Relaxed structures: In(101) on CeO2(110) (fluorite structure)

The metal film is strained to fit the substrate, and the learned potential PET-MAD placed it. DFT then relaxed the substrate's upper half and the film's two nearest planes, with the rest of the film rigid.

The interface (25 Ce, 44 In and 50 O atoms), relaxed in r2SCAN+rVV10:
119
Lattice="0 5.421 0 -19.1662 0 0 0 0 29.8347" pbc="T T F"
O -15.331 1.43 5.5
O -11.498 1.43 5.5
O -7.665 1.43 5.5
O -3.831 1.43 5.5
O 0.002 1.43 5.5
O -15.333 3.998 5.504
O -11.499 3.998 5.504
O -7.666 3.998 5.504
O -3.833 3.998 5.504
O 0 3.998 5.504
Ce -17.251 2.711 5.626
Ce -13.417 2.711 5.626
Ce -9.584 2.711 5.626
Ce -5.751 2.711 5.626
Ce -1.918 2.711 5.626
Ce -15.332 0 7.311
Ce -11.499 0 7.311
Ce -7.666 0 7.311
Ce -3.833 0 7.311
Ce 0.001 0 7.311
O -17.249 1.362 7.381
O -13.416 1.362 7.381
O -9.583 1.362 7.381
O -5.75 1.362 7.381
O -1.916 1.362 7.381
O -17.249 4.057 7.382
O -13.416 4.057 7.382
O -9.583 4.057 7.382
O -5.75 4.057 7.382
O -1.916 4.057 7.382
O -15.333 1.355 9.305
O -11.5 1.355 9.305
O -7.667 1.355 9.305
O -3.833 1.355 9.305
O 0 1.355 9.305
Ce -17.25 2.711 9.305
Ce -13.416 2.711 9.305
Ce -9.583 2.711 9.305
Ce -5.75 2.711 9.305
Ce -1.917 2.711 9.305
O -15.333 4.066 9.305
O -11.5 4.066 9.305
O -7.667 4.066 9.305
O -3.833 4.066 9.305
O 0 4.066 9.305
Ce -19.162 0.004 11.197
Ce -7.664 0.005 11.202
Ce -3.843 0.002 11.202
Ce -15.344 5.42 11.191
Ce -11.492 5.417 11.194
O -17.252 1.37 11.263
O -13.41 1.356 11.261
O -9.573 1.372 11.275
O -5.749 1.376 11.286
O -1.933 1.366 11.277
O -17.262 4.056 11.269
O -13.42 4.055 11.253
O -9.576 4.058 11.276
O -5.753 4.062 11.285
O -1.917 4.064 11.261
Ce -13.417 2.704 13.016
Ce -1.913 2.726 13.035
Ce -17.252 2.712 13.057
Ce -9.595 2.714 13.057
Ce -5.74 2.721 13.076
O -19.153 1.395 13.223
O -15.341 1.358 13.217
O -11.472 1.364 13.243
O -15.344 4.025 13.212
O -11.521 4.04 13.217
O -3.82 4.059 13.247
O -7.665 1.369 13.286
O -3.862 1.39 13.306
O -7.676 4.043 13.272
O -0.007 4.057 13.255
In -11.89 0.005 14.906
In -3.446 0.01 14.934
In -0.446 0.049 14.885
In -14.909 5.392 14.866
In -7.612 5.396 14.95
In -15.865 2.489 16.507
In -12.762 2.521 16.539
In -9.893 4.141 16.536
In -17.357 5.099 16.548
In -1.435 2.813 16.612
In -5.485 3.91 16.556
In -7.781 2.05 17.157
In -4.132 1.407 17.6
In -13.012 0.549 18.885
In -18.605 3.641 18.932
In -9.42 0.325 19.018
In -1.163 0.945 18.966
In -11.136 3.083 19.038
In -14.705 3.549 19.007
In -3.137 4.056 18.969
In -6.322 5.244 19.042
In -16.681 0.986 19.1
In -18.653 0.431 21.524
In -2.972 0.924 21.524
In -6.456 1.417 21.524
In -9.941 1.91 21.524
In -13.426 2.403 21.524
In -16.911 2.896 21.524
In -1.229 3.388 21.524
In -4.714 3.881 21.524
In -8.199 4.374 21.524
In -11.684 4.867 21.524
In -15.168 5.36 21.524
In -4.883 0.379 24.224
In -8.368 0.872 24.224
In -11.853 1.365 24.224
In -15.338 1.857 24.224
In -18.823 2.35 24.224
In -3.141 2.843 24.224
In -6.626 3.336 24.224
In -10.111 3.829 24.224
In -13.595 4.322 24.224
In -17.08 4.814 24.224
In -1.399 5.307 24.224

The strained film alone (44 In atoms), relaxed in r2SCAN+rVV10:
44
Lattice="0 5.421 0 -19.1662 0 0 0 0 29.8347" pbc="T T F"
In -13.761 0.838 14.952
In -6.873 5.29 15.826
In -10.901 1.145 16.141
In -3.523 0.373 16.171
In -0.399 0.466 16.153
In -1.651 3.163 16.225
In -12.81 3.672 16.227
In -4.925 3.013 16.32
In -9.592 3.916 16.346
In -16.782 5.213 16.329
In -15.7 2.568 16.501
In -7.615 2.107 17.758
In -13.135 0.771 18.468
In -18.578 3.915 18.783
In -3.012 4.206 18.924
In -9.672 0.29 18.985
In -1.127 1.335 19.017
In -4.638 1.58 19.027
In -11.258 3.122 18.963
In -6.53 4.625 18.995
In -16.726 1.131 19.072
In -14.632 3.682 19.058
In -18.653 0.431 21.524
In -2.972 0.924 21.524
In -6.456 1.417 21.524
In -9.941 1.91 21.524
In -13.426 2.403 21.524
In -16.911 2.896 21.524
In -1.229 3.388 21.524
In -4.714 3.881 21.524
In -8.199 4.374 21.524
In -11.684 4.867 21.524
In -15.168 5.36 21.524
In -4.883 0.379 24.224
In -8.368 0.872 24.224
In -11.853 1.365 24.224
In -15.338 1.857 24.224
In -18.823 2.35 24.224
In -3.141 2.843 24.224
In -6.626 3.336 24.224
In -10.111 3.829 24.224
In -13.595 4.322 24.224
In -17.08 4.814 24.224
In -1.399 5.307 24.224

The substrate's slab alone (25 Ce and 50 O atoms), relaxed in r2SCAN+rVV10:
75
Lattice="0 5.421 0 -19.1662 0 0 0 0 29.8347" pbc="T T F"
O -15.331 1.43 5.5
O -11.498 1.43 5.5
O -7.665 1.43 5.5
O -3.831 1.43 5.5
O 0.002 1.43 5.5
O -15.333 3.998 5.504
O -11.499 3.998 5.504
O -7.666 3.998 5.504
O -3.833 3.998 5.504
O 0 3.998 5.504
Ce -17.251 2.711 5.626
Ce -13.417 2.711 5.626
Ce -9.584 2.711 5.626
Ce -5.751 2.711 5.626
Ce -1.918 2.711 5.626
Ce -15.332 0 7.311
Ce -11.499 0 7.311
Ce -7.666 0 7.311
Ce -3.833 0 7.311
Ce 0.001 0 7.311
O -17.249 1.362 7.381
O -13.416 1.362 7.381
O -9.583 1.362 7.381
O -5.75 1.362 7.381
O -1.916 1.362 7.381
O -17.249 4.057 7.382
O -13.416 4.057 7.382
O -9.583 4.057 7.382
O -5.75 4.057 7.382
O -1.916 4.057 7.382
O -15.333 1.355 9.305
O -11.5 1.355 9.305
O -7.667 1.355 9.305
O -3.833 1.355 9.305
O 0 1.355 9.305
Ce -17.25 2.711 9.305
Ce -13.416 2.711 9.305
Ce -9.583 2.711 9.305
Ce -5.75 2.711 9.305
Ce -1.917 2.711 9.305
O -15.333 4.066 9.305
O -11.5 4.066 9.305
O -7.667 4.066 9.305
O -3.833 4.066 9.305
O 0 4.066 9.305
O -17.249 1.363 11.227
O -13.416 1.363 11.227
O -9.583 1.363 11.227
O -5.749 1.363 11.227
O -1.916 1.363 11.227
O -17.249 4.058 11.227
O -13.416 4.058 11.227
O -9.583 4.058 11.227
O -5.75 4.058 11.227
O -1.916 4.058 11.227
Ce -15.333 0 11.298
Ce -11.5 0 11.298
Ce -7.667 0 11.298
Ce -3.833 0 11.298
Ce 0 0 11.298
Ce -17.244 2.71 12.982
Ce -13.411 2.71 12.982
Ce -9.578 2.71 12.982
Ce -5.745 2.71 12.982
Ce -1.911 2.71 12.982
O -15.333 1.425 13.107
O -11.5 1.425 13.107
O -7.667 1.425 13.107
O -3.833 1.425 13.107
O 0 1.425 13.107
O -15.334 3.993 13.107
O -11.501 3.993 13.107
O -7.668 3.993 13.107
O -3.835 3.993 13.107
O -0.001 3.993 13.107

The strained film alone (44 In atoms), relaxed in r2SCAN+rVV10:
44
Lattice="0 5.421 0 -19.1662 0 0 0 0 29.8347" pbc="T T F"
In -7.487 0.24 15.532
In -10.971 0.733 15.533
In -14.456 1.225 15.533
In -17.941 1.718 15.533
In -2.259 2.211 15.532
In -5.744 2.704 15.533
In -9.229 3.197 15.533
In -12.714 3.69 15.533
In -16.198 4.182 15.533
In -0.517 4.675 15.533
In -4.002 5.168 15.533
In -13.026 0.224 18.123
In -16.51 0.717 18.123
In -0.829 1.21 18.123
In -4.314 1.702 18.123
In -7.798 2.195 18.123
In -11.283 2.688 18.123
In -14.768 3.181 18.123
In -18.253 3.674 18.123
In -2.571 4.167 18.123
In -6.056 4.659 18.123
In -9.541 5.152 18.123
In -18.416 0.125 20.676
In -2.735 0.617 20.676
In -6.22 1.11 20.676
In -9.704 1.603 20.676
In -13.189 2.096 20.676
In -16.674 2.589 20.676
In -0.993 3.082 20.676
In -4.477 3.574 20.676
In -7.962 4.067 20.676
In -11.447 4.56 20.676
In -14.932 5.053 20.676
In -4.647 0.072 23.375
In -8.131 0.565 23.375
In -11.616 1.058 23.375
In -15.101 1.551 23.375
In -18.586 2.043 23.375
In -2.904 2.536 23.375
In -6.389 3.029 23.375
In -9.874 3.522 23.375
In -13.358 4.015 23.375
In -16.843 4.508 23.375
In -1.162 5 23.375
